Relaxed surfaces of OCdIn39Bi39 (Pm)

Miller indices refer to the conventional cell with roughly a = 9.7 Å, b = 9.7 Å, c = 25.9 Å, beta = 90.1°. A slab's termination, or an adsorbate's site, needn't be the most stable one. Unless it was free, the lattice is the bulk crystal's, which may come from another functional.

A (001) slab (39 Bi, 1 Cd, 39 In and 1 O atoms), relaxed in RPBE with the first 56 atoms held:
80
Lattice="9.6672 0 0 0 9.6541 0 0 0 39.341" pbc="T T F"
Bi 2.38 2.384 11.238
Bi 2.38 7.27 11.238
Bi 7.286 2.397 11.288
Bi 7.286 7.257 11.288
Bi 4.835 4.827 12.344
Bi 4.836 0 12.368
Bi 9.663 4.827 12.365
Bi 9.665 0 12.458
In 2.436 0 14.444
In 7.233 0 14.443
In 4.828 2.415 14.4
In 2.42 4.827 14.403
In 7.249 4.827 14.397
In 4.828 7.239 14.4
In 0.01 2.434 14.451
In 0.01 7.22 14.451
Bi 7.238 2.428 16.448
Bi 7.238 7.226 16.448
Bi 2.434 2.422 16.466
Bi 2.434 7.232 16.466
Bi 0.001 0 17.587
Bi 4.837 0 17.61
Bi 0.004 4.827 17.61
Bi 4.835 4.827 17.628
In 2.413 0 19.629
In 7.261 0 19.633
In 0.003 2.407 19.634
In 0.003 7.247 19.634
In 4.84 2.411 19.656
In 2.418 4.827 19.651
In 7.256 4.827 19.651
In 4.84 7.243 19.656
Bi 2.413 2.405 21.68
Bi 7.265 2.407 21.686
Bi 2.413 7.249 21.68
Bi 7.265 7.248 21.686
Bi 4.838 0 22.823
Bi 0.003 4.827 22.82
Bi 4.84 4.827 22.785
Bi 0.006 0 22.857
In 4.839 2.428 24.842
In 2.436 4.827 24.838
In 7.242 4.827 24.841
In 4.839 7.226 24.842
In 2.429 0 24.877
In 7.248 0 24.875
In 0.007 2.422 24.878
In 0.007 7.233 24.878
Bi 2.443 2.435 26.899
Bi 7.239 2.431 26.897
Bi 2.443 7.219 26.899
Bi 7.239 7.223 26.897
Bi 0.015 0 27.943
Bi 4.836 0 28.032
Bi 0.005 4.827 28.05
Bi 4.842 4.827 28.191
Bi 4.842 0 7.338
Bi 0.005 4.827 7.269
Bi 4.804 4.827 7.279
O 9.644 0 8.599
In 2.256 0 9.125
In 9.632 2.333 9.145
Cd 7.244 4.827 9.117
In 9.632 7.321 9.145
In 7.383 0 9.183
In 4.871 2.443 9.221
In 2.403 4.827 9.184
In 4.871 7.211 9.221
In 2.408 0 30.07
In 7.274 0 30.057
In 0.007 2.394 30.075
In 0.007 7.26 30.075
In 4.84 2.386 30.193
In 2.399 4.827 30.196
In 7.282 4.827 30.201
In 4.84 7.268 30.193
Bi 7.302 2.359 32.05
Bi 7.302 7.295 32.05
Bi 2.379 2.365 32.051
Bi 2.379 7.289 32.051

A (001) slab with H added as an adsorbate (39 Bi, 1 Cd, 1 H, 39 In and 1 O atoms), relaxed in RPBE with the first 68 atoms held:
81
Lattice="0 9.6541 0 -9.6672 0 0 0 0 39.341" pbc="T T F"
Bi -7.288 2.365 6.04
Bi -2.366 2.359 6.041
Bi -7.288 7.289 6.04
Bi -2.366 7.295 6.041
In -4.827 2.386 7.898
In -7.268 4.827 7.895
In -2.386 4.827 7.89
In -4.827 7.268 7.898
In -7.259 0 8.021
In -2.393 0 8.034
In -9.661 2.394 8.016
In -9.661 7.26 8.016
Bi -4.825 4.827 9.9
Bi -9.662 4.827 10.041
Bi -9.652 0 10.148
Bi -4.832 0 10.059
Bi -7.224 2.435 11.192
Bi -2.428 2.431 11.194
Bi -7.224 7.219 11.192
Bi -2.428 7.223 11.194
In -7.238 0 13.214
In -2.419 0 13.216
In -9.66 2.422 13.213
In -4.828 2.428 13.249
In -2.425 4.827 13.25
In -9.66 7.233 13.213
In -4.828 7.226 13.249
In -7.231 4.827 13.254
Bi -9.661 0 15.234
Bi -4.829 0 15.268
Bi -9.664 4.827 15.271
Bi -4.828 4.827 15.306
Bi -7.254 2.405 16.411
Bi -2.402 2.407 16.405
Bi -7.254 7.249 16.411
Bi -2.402 7.248 16.405
In -4.827 2.411 18.435
In -7.249 4.827 18.44
In -2.411 4.827 18.44
In -4.827 7.243 18.435
In -7.254 0 18.462
In -2.407 0 18.458
In -9.665 2.407 18.457
In -9.665 7.247 18.457
Bi -4.83 0 20.481
Bi 0.001 0 20.504
Bi -9.664 4.827 20.481
Bi -4.833 4.827 20.463
Bi -7.233 2.422 21.625
Bi -2.43 2.428 21.643
Bi -7.233 7.232 21.625
Bi -2.43 7.226 21.643
In -7.231 0 23.647
In -2.434 0 23.648
In -9.658 2.434 23.64
In -9.658 7.22 23.64
In -4.839 2.415 23.691
In -7.247 4.827 23.688
In -2.418 4.827 23.695
In -4.839 7.239 23.691
Bi -0.002 0 25.633
Bi -4.831 0 25.723
Bi -4.832 4.827 25.747
Bi -0.004 4.827 25.726
Bi -2.381 2.397 26.803
Bi -2.381 7.257 26.803
Bi -7.287 2.384 26.853
Bi -7.287 7.27 26.853
In -2.431 0 28.843
In -7.236 0 28.898
In -4.792 2.475 28.891
In -0.033 2.502 28.869
In -7.223 4.827 28.932
In -4.792 7.179 28.891
In -0.033 7.152 28.869
Cd -2.45 4.827 29.001
O -0.019 0 29.764
H -0.033 0 30.741
Bi -4.809 0 30.806
Bi -9.661 4.827 30.871
Bi -4.85 4.827 30.866

A (001) slab (39 Bi, 1 Cd, 39 In and 1 O atoms), relaxed in RPBE with the first 68 atoms held:
80
Lattice="0 9.6541 0 -9.6672 0 0 0 0 39.341" pbc="T T F"
Bi -7.288 2.365 6.04
Bi -2.366 2.359 6.041
Bi -7.288 7.289 6.04
Bi -2.366 7.295 6.041
In -4.827 2.386 7.898
In -7.268 4.827 7.895
In -2.386 4.827 7.89
In -4.827 7.268 7.898
In -7.259 0 8.021
In -2.393 0 8.034
In -9.661 2.394 8.016
In -9.661 7.26 8.016
Bi -4.825 4.827 9.9
Bi -9.662 4.827 10.041
Bi -9.652 0 10.148
Bi -4.832 0 10.059
Bi -7.224 2.435 11.192
Bi -2.428 2.431 11.194
Bi -7.224 7.219 11.192
Bi -2.428 7.223 11.194
In -7.238 0 13.214
In -2.419 0 13.216
In -9.66 2.422 13.213
In -4.828 2.428 13.249
In -2.425 4.827 13.25
In -9.66 7.233 13.213
In -4.828 7.226 13.249
In -7.231 4.827 13.254
Bi -9.661 0 15.234
Bi -4.829 0 15.268
Bi -9.664 4.827 15.271
Bi -4.828 4.827 15.306
Bi -7.254 2.405 16.411
Bi -2.402 2.407 16.405
Bi -7.254 7.249 16.411
Bi -2.402 7.248 16.405
In -4.827 2.411 18.435
In -7.249 4.827 18.44
In -2.411 4.827 18.44
In -4.827 7.243 18.435
In -7.254 0 18.462
In -2.407 0 18.458
In -9.665 2.407 18.457
In -9.665 7.247 18.457
Bi -4.83 0 20.481
Bi 0.001 0 20.504
Bi -9.664 4.827 20.481
Bi -4.833 4.827 20.463
Bi -7.233 2.422 21.625
Bi -2.43 2.428 21.643
Bi -7.233 7.232 21.625
Bi -2.43 7.226 21.643
In -7.231 0 23.647
In -2.434 0 23.648
In -9.658 2.434 23.64
In -9.658 7.22 23.64
In -4.839 2.415 23.691
In -7.247 4.827 23.688
In -2.418 4.827 23.695
In -4.839 7.239 23.691
Bi -0.002 0 25.633
Bi -4.831 0 25.723
Bi -4.832 4.827 25.747
Bi -0.004 4.827 25.726
Bi -2.381 2.397 26.803
Bi -2.381 7.257 26.803
Bi -7.287 2.384 26.853
Bi -7.287 7.27 26.853
In -2.286 0 28.909
In -0.032 2.335 28.934
In -4.797 2.442 28.874
In -7.263 4.827 28.903
In -4.797 7.212 28.874
In -0.032 7.319 28.934
In -7.41 0 28.963
Cd -2.433 4.827 29.016
O -0.03 0 29.484
Bi -4.826 0 30.756
Bi -9.661 4.827 30.822
Bi -4.875 4.827 30.817

A (001) slab with OH added as an adsorbate (39 Bi, 1 Cd, 1 H, 39 In and 2 O atoms), relaxed in RPBE with the first 68 atoms held:
82
Lattice="0 9.6541 0 -9.6672 0 0 0 0 39.341" pbc="T T F"
Bi -7.288 2.365 6.04
Bi -2.366 2.359 6.041
Bi -7.288 7.289 6.04
Bi -2.366 7.295 6.041
In -4.827 2.386 7.898
In -7.268 4.827 7.895
In -2.386 4.827 7.89
In -4.827 7.268 7.898
In -7.259 0 8.021
In -2.393 0 8.034
In -9.661 2.394 8.016
In -9.661 7.26 8.016
Bi -4.825 4.827 9.9
Bi -9.662 4.827 10.041
Bi -9.652 0 10.148
Bi -4.832 0 10.059
Bi -7.224 2.435 11.192
Bi -2.428 2.431 11.194
Bi -7.224 7.219 11.192
Bi -2.428 7.223 11.194
In -7.238 0 13.214
In -2.419 0 13.216
In -9.66 2.422 13.213
In -4.828 2.428 13.249
In -2.425 4.827 13.25
In -9.66 7.233 13.213
In -4.828 7.226 13.249
In -7.231 4.827 13.254
Bi -9.661 0 15.234
Bi -4.829 0 15.268
Bi -9.664 4.827 15.271
Bi -4.828 4.827 15.306
Bi -7.254 2.405 16.411
Bi -2.402 2.407 16.405
Bi -7.254 7.249 16.411
Bi -2.402 7.248 16.405
In -4.827 2.411 18.435
In -7.249 4.827 18.44
In -2.411 4.827 18.44
In -4.827 7.243 18.435
In -7.254 0 18.462
In -2.407 0 18.458
In -9.665 2.407 18.457
In -9.665 7.247 18.457
Bi -4.83 0 20.481
Bi 0.001 0 20.504
Bi -9.664 4.827 20.481
Bi -4.833 4.827 20.463
Bi -7.233 2.422 21.625
Bi -2.43 2.428 21.643
Bi -7.233 7.232 21.625
Bi -2.43 7.226 21.643
In -7.231 0 23.647
In -2.434 0 23.648
In -9.658 2.434 23.64
In -9.658 7.22 23.64
In -4.839 2.415 23.691
In -7.247 4.827 23.688
In -2.418 4.827 23.695
In -4.839 7.239 23.691
Bi -0.002 0 25.633
Bi -4.831 0 25.723
Bi -4.832 4.827 25.747
Bi -0.004 4.827 25.726
Bi -2.381 2.397 26.803
Bi -2.381 7.257 26.803
Bi -7.287 2.384 26.853
Bi -7.287 7.27 26.853
In -2.091 0 28.762
In -9.666 2.474 28.902
In -7.188 4.827 28.925
In -9.666 7.18 28.902
In -7.533 0 28.962
In -4.816 2.351 28.956
Cd -2.434 4.827 29.009
In -4.816 7.303 28.956
O -0.001 0 29.443
O -2.704 0 30.807
Bi -4.816 4.827 30.833
Bi -5.235 0 30.885
Bi -9.627 4.827 30.872
H -1.975 0 31.451
